Relaxed crystal structures

PbCrO3 (Pnma), relaxed in r2SCAN+U:
{"group": "Pnma", "cell": {"a": 5.479, "b": 7.708, "c": 5.45}, "sites": [["Pb", "4c", 0.0311, 0.25, 0.4924], ["Cr", "4a", 0, 0, 0], ["O", "4c", 0.4804, 0.25, 0.5746], ["O", "8d", 0.2179, 0.5403, 0.7175]]}

CrThO3 (Pnma), relaxed in r2SCAN+U:
{"group": "Pnma", "cell": {"a": 6.493, "b": 7.415, "c": 5.456}, "sites": [["Th", "4c", 0.0976, 0.25, 0.4826], ["Cr", "4a", 0, 0, 0], ["O", "4c", 0.444, 0.25, 0.6319], ["O", "8d", 0.1491, 0.5557, 0.6873]]}
